Relaxed structures: HfSe2 on Mo0.5W0.5S2

In the stack, the two sheets are strained by up to about 3% to share a cell.

The stack (Hf19Mo14S56Se38W14), relaxed in r2SCAN+rVV10:
141
Lattice="16.5793 0 0 -8.2892 14.3587 0 0 0 23.67" pbc="T T F"
S 3.553 0.685 6.988
S 11.843 0.682 6.987
S 0.592 1.712 6.987
S 8.882 1.708 6.985
S 5.92 2.733 6.985
S 14.211 2.737 6.988
S 2.96 3.759 6.987
S 11.251 3.761 6.987
S 0 4.785 6.985
S 8.29 4.788 6.984
S -2.961 5.811 6.987
S 5.329 5.813 6.988
S 2.37 6.837 6.987
S 10.658 6.837 6.987
S -0.591 7.863 6.985
S 7.698 7.862 6.987
S -3.554 8.889 6.988
S 4.737 8.888 6.987
S 1.776 9.915 6.985
S 10.067 9.916 6.988
S -1.185 10.939 6.985
S 7.106 10.94 6.987
S -4.144 11.964 6.986
S 4.145 11.966 6.987
S -7.105 12.991 6.983
S 1.186 12.993 6.988
S -1.775 14.017 6.988
S 6.513 14.015 6.985
W 8.292 0.006 8.561
W 5.331 1.03 8.561
Mo 13.617 1.02 8.56
Mo 10.658 2.047 8.559
W 2.37 2.057 8.561
W -0.591 3.083 8.56
Mo 7.696 3.071 8.556
Mo 4.735 4.097 8.561
W 13.028 4.107 8.561
Mo 1.776 5.124 8.562
W 10.067 5.134 8.557
Mo -1.185 6.148 8.559
W 7.106 6.159 8.558
W 4.148 7.185 8.561
Mo 12.433 7.174 8.562
W 1.187 8.211 8.556
Mo 9.472 8.201 8.561
W -1.775 9.235 8.557
Mo 6.512 9.226 8.561
W -4.734 10.261 8.562
Mo 3.551 10.252 8.561
Mo 0.589 11.278 8.559
W 8.885 11.287 8.558
Mo -2.37 12.303 8.561
W 5.923 12.31 8.559
Mo -5.329 13.329 8.559
W 2.963 13.338 8.563
Mo 8.288 14.355 8.555
S 3.55 0.687 10.134
S 11.843 0.682 10.139
S 0.589 1.71 10.13
S 8.886 1.711 10.129
S 5.924 2.73 10.132
S 14.211 2.734 10.136
S 2.96 3.759 10.141
S 11.249 3.766 10.13
S 0.002 4.786 10.136
S 8.288 4.786 10.121
S -2.959 5.81 10.137
S 5.329 5.809 10.134
S 2.37 6.843 10.131
S 10.654 6.837 10.137
S -0.589 7.863 10.122
S 7.696 7.86 10.137
S -3.55 8.887 10.135
S 4.736 8.889 10.138
S 1.772 9.915 10.128
S 10.069 9.918 10.136
S -1.186 10.935 10.131
S 7.111 10.941 10.13
S -4.146 11.965 10.137
S 4.146 11.966 10.136
S -7.106 12.993 10.124
S 1.184 12.993 10.137
S -1.774 14.018 10.136
S 6.514 14.011 10.128
Se 14.707 0.426 13.579
Se 8.16 1.175 13.577
Se 1.623 1.934 13.575
Se 11.654 2.686 13.575
Se 5.106 3.447 13.575
Se -1.436 4.201 13.573
Se 8.602 4.958 13.583
Se 2.054 5.709 13.574
Se 12.091 6.468 13.573
Se 5.546 7.225 13.573
Se -1.002 7.981 13.583
Se 9.037 8.734 13.573
Se 2.496 9.488 13.578
Se -4.054 10.247 13.572
Se 5.979 11.003 13.576
Se -0.559 11.76 13.576
Se -7.107 12.51 13.582
Se 2.929 13.269 13.571
Se -3.615 14.023 13.573
Hf 0.31 0.17 15.111
Hf 10.346 0.926 15.112
Hf 3.801 1.682 15.112
Hf 13.835 2.437 15.113
Hf 7.291 3.193 15.112
Hf 0.747 3.949 15.112
Hf 10.782 4.705 15.112
Hf 4.237 5.46 15.112
Hf -2.308 6.215 15.112
Hf 7.727 6.972 15.112
Hf 1.183 7.727 15.112
Hf 11.218 8.483 15.111
Hf 4.674 9.239 15.113
Hf -1.872 9.995 15.112
Hf 8.164 10.75 15.112
Hf 1.619 11.507 15.112
Hf -4.925 12.262 15.112
Hf 5.109 13.017 15.112
Hf -1.435 13.773 15.113
Se 12.526 0.674 16.65
Se -0.562 2.185 16.649
Se 9.473 2.94 16.649
Se 2.928 3.697 16.65
Se 12.963 4.453 16.65
Se 6.418 5.208 16.649
Se -0.126 5.964 16.649
Se 9.909 6.721 16.649
Se 3.364 7.475 16.65
Se -3.181 8.231 16.65
Se 6.855 8.987 16.65
Se 0.311 9.743 16.649
Se 10.346 10.497 16.65
Se 3.8 11.255 16.65
Se -2.744 12.009 16.65
Se 7.291 12.765 16.649
Se 0.747 13.521 16.65
Se -5.798 14.277 16.649
Se 5.982 1.43 16.651
